Relaxed structures: Fm-3m K2Se(111) on F-43m CdTe(110)

5 cells of K2Se(111) on 4 of CdTe(110), with [1-21] along [1-10]; the film is strained by −1.3% and −3.3% in the plane and +2.1% along its normal. The learned potential PET-MAD placed the film on the substrate, for up to three pairs of terminations. DFT then relaxed up to 6 Å on each side of the interface, with the rest of the substrate held and the rest of the film rigid, and the same atoms of each slab alone.

The interface (40 Cd, 50 K, 25 Se and 40 Te atoms), relaxed in r2SCAN+rVV10:
155
Lattice="-9.2304 0 0 -4.6152 -13.0538 0 0 0 57.6" pbc="T T F"
Te -9.233 -8.013 6.607
Te -4.618 -8.013 6.607
Te -9.233 -1.486 6.607
Te -4.618 -1.486 6.607
Cd -11.542 -9.321 7.413
Cd -6.927 -9.321 7.413
Cd -6.927 -2.794 7.413
Cd -2.311 -2.794 7.413
Cd -9.232 -6.595 9.027
Cd -4.616 -6.595 9.027
Cd -9.232 -0.068 9.027
Cd -4.616 -0.068 9.027
Te -11.541 -11.475 9.155
Te -6.926 -11.475 9.155
Te -6.926 -4.948 9.155
Te -2.31 -4.948 9.155
Cd -11.538 -9.79 11.418
Cd -6.923 -9.79 11.418
Te -9.23 -8.159 11.418
Te -4.615 -8.159 11.418
Cd -6.923 -3.264 11.418
Cd -2.308 -3.264 11.418
Te -9.23 -1.632 11.418
Te -4.615 -1.632 11.418
Te -11.538 -11.422 13.725
Te -6.923 -11.422 13.725
Cd -9.23 -6.527 13.725
Cd -4.615 -6.527 13.725
Te -6.923 -4.895 13.725
Te -2.308 -4.895 13.725
Cd -4.615 0 13.725
Cd 0 0 13.725
Cd -11.538 -9.79 16.033
Cd -6.923 -9.79 16.033
Te -9.23 -8.159 16.033
Te -4.615 -8.159 16.033
Cd -6.923 -3.264 16.033
Cd -2.308 -3.264 16.033
Te -9.23 -1.632 16.033
Te -4.615 -1.632 16.033
Te -11.538 -11.422 18.341
Te -6.923 -11.422 18.341
Cd -9.23 -6.527 18.341
Cd -4.615 -6.527 18.341
Te -6.923 -4.895 18.341
Te -2.308 -4.895 18.341
Cd -4.615 0 18.341
Cd 0 0 18.341
Cd -11.538 -9.79 20.648
Cd -6.923 -9.79 20.648
Te -9.23 -8.159 20.648
Te -4.615 -8.159 20.648
Cd -6.923 -3.264 20.648
Cd -2.308 -3.264 20.648
Te -9.23 -1.632 20.648
Te -4.615 -1.632 20.648
Te -11.538 -11.422 22.956
Te -6.923 -11.422 22.956
Cd -9.23 -6.527 22.956
Cd -4.615 -6.527 22.956
Te -6.923 -4.895 22.956
Te -2.308 -4.895 22.956
Cd -4.615 0 22.956
Cd 0 0 22.956
Te -9.217 -8.217 25.209
Te -4.607 -1.688 25.216
Cd -11.555 -9.814 25.298
Te -4.63 -8.164 25.276
Cd -6.921 -3.32 25.323
Te -9.229 -1.655 25.257
Cd -6.898 -9.885 25.372
Cd -2.292 -3.342 25.359
Cd -9.307 -6.052 26.915
Cd -9.305 -12.61 26.969
Cd -4.629 -12.585 27.065
Cd -4.629 -6.113 27.184
Te -11.57 -11.205 27.724
Te -7.001 -4.769 27.71
Te -6.984 -11.328 27.788
Te -2.319 -4.709 27.822
K -5.656 -9.419 30.535
K -1.058 -1.664 30.506
K -10.229 -6.82 30.627
K -5.604 -4.114 30.75
K -10.195 -11.997 30.796
Se -4.087 -6.807 31.641
Se -13.334 -12.06 31.68
Se -8.685 -9.382 31.816
Se -8.709 -4.198 31.794
Se -4.053 -1.554 31.79
K -7.103 -12.01 32.93
K -11.792 -9.416 32.905
K -7.133 -6.795 32.927
K -2.515 -4.195 32.931
K -7.18 -1.58 32.93
K -13.334 -12.038 35.081
K -8.718 -9.42 35.105
K -4.102 -6.814 35.07
K -8.718 -4.206 35.105
K -4.099 -1.585 35.096
Se -7.164 -12.034 36.255
Se -11.779 -9.423 36.255
Se -7.164 -6.812 36.255
Se -2.549 -4.202 36.255
Se -7.164 -1.591 36.255
K -10.227 -12.036 37.415
K -5.612 -9.425 37.415
K -10.227 -6.814 37.415
K -5.612 -4.204 37.415
K -0.996 -1.593 37.415
K -7.176 -12.036 39.603
K -11.791 -9.425 39.603
K -7.176 -6.814 39.603
K -2.561 -4.204 39.603
K -7.176 -1.593 39.603
Se -10.241 -12.034 40.759
Se -5.625 -9.423 40.759
Se -10.241 -6.812 40.759
Se -5.625 -4.202 40.759
Se -1.01 -1.591 40.759
K -13.304 -12.036 41.919
K -8.688 -9.425 41.919
K -4.073 -6.814 41.919
K -8.688 -4.204 41.919
K -4.073 -1.593 41.919
K -10.253 -12.036 44.107
K -5.637 -9.425 44.107
K -10.253 -6.814 44.107
K -5.637 -4.204 44.107
K -1.022 -1.593 44.107
Se -13.317 -12.034 45.263
Se -8.702 -9.423 45.263
Se -4.087 -6.812 45.263
Se -8.702 -4.202 45.263
Se -4.087 -1.591 45.263
K -7.15 -12.036 46.422
K -11.765 -9.425 46.422
K -7.15 -6.814 46.422
K -2.535 -4.204 46.422
K -7.15 -1.593 46.422
K -13.33 -12.029 48.584
K -8.714 -9.418 48.584
K -4.099 -6.807 48.584
K -8.714 -4.197 48.584
K -4.099 -1.586 48.584
Se -7.167 -12.028 49.77
Se -11.782 -9.418 49.77
Se -7.167 -6.807 49.77
Se -2.551 -4.196 49.77
Se -7.167 -1.585 49.77
K -10.237 -12.03 50.921
K -5.622 -9.419 50.921
K -10.237 -6.809 50.921
K -5.622 -4.198 50.921
K -1.007 -1.587 50.921

The strained slab of Fm-3m K2Se(111) alone (50 K and 25 Se atoms), relaxed in r2SCAN+rVV10:
75
Lattice="-9.2304 0 0 -4.6152 -13.0538 0 0 0 33.6" pbc="T T F"
K -10.245 -12.044 6.648
K -5.627 -9.432 6.639
K -10.242 -6.822 6.641
K -5.628 -4.21 6.647
K -1.014 -1.604 6.644
Se -13.31 -12.047 7.81
Se -8.695 -9.435 7.802
Se -4.082 -6.826 7.808
Se -8.697 -4.216 7.807
Se -4.08 -1.604 7.81
K -7.144 -12.044 8.989
K -11.76 -9.434 8.988
K -7.145 -6.826 8.988
K -2.527 -4.219 8.987
K -7.145 -1.605 8.985
K -8.718 -9.438 11.15
K -13.329 -12.048 11.154
K -4.101 -6.827 11.155
K -8.717 -4.216 11.156
K -4.101 -1.606 11.155
Se -7.163 -12.047 12.295
Se -11.779 -9.437 12.295
Se -7.163 -6.826 12.295
Se -2.548 -4.215 12.295
Se -7.163 -1.604 12.295
K -10.226 -12.049 13.455
K -5.611 -9.439 13.455
K -10.226 -6.828 13.455
K -5.611 -4.217 13.455
K -0.996 -1.606 13.455
K -7.175 -12.049 15.643
K -11.791 -9.438 15.643
K -7.175 -6.828 15.643
K -2.56 -4.217 15.643
K -7.175 -1.606 15.643
Se -10.24 -12.047 16.799
Se -5.625 -9.437 16.799
Se -10.24 -6.826 16.799
Se -5.625 -4.215 16.799
Se -1.01 -1.604 16.799
K -13.303 -12.049 17.959
K -8.688 -9.439 17.959
K -4.073 -6.828 17.959
K -8.688 -4.217 17.959
K -4.073 -1.606 17.959
K -10.252 -12.049 20.147
K -5.637 -9.438 20.147
K -10.252 -6.828 20.147
K -5.637 -4.217 20.147
K -1.022 -1.606 20.147
Se -13.317 -12.047 21.303
Se -8.702 -9.437 21.303
Se -4.087 -6.826 21.303
Se -8.702 -4.215 21.303
Se -4.087 -1.604 21.303
K -7.149 -12.049 22.462
K -11.765 -9.439 22.462
K -7.149 -6.828 22.462
K -2.534 -4.217 22.462
K -7.149 -1.606 22.462
K -13.329 -12.042 24.624
K -8.714 -9.432 24.624
K -4.099 -6.821 24.624
K -8.714 -4.21 24.624
K -4.099 -1.599 24.624
Se -7.166 -12.042 25.81
Se -11.781 -9.431 25.81
Se -7.166 -6.82 25.81
Se -2.551 -4.21 25.81
Se -7.166 -1.599 25.81
K -10.237 -12.044 26.961
K -5.622 -9.433 26.961
K -10.237 -6.822 26.961
K -5.622 -4.212 26.961
K -1.006 -1.601 26.961
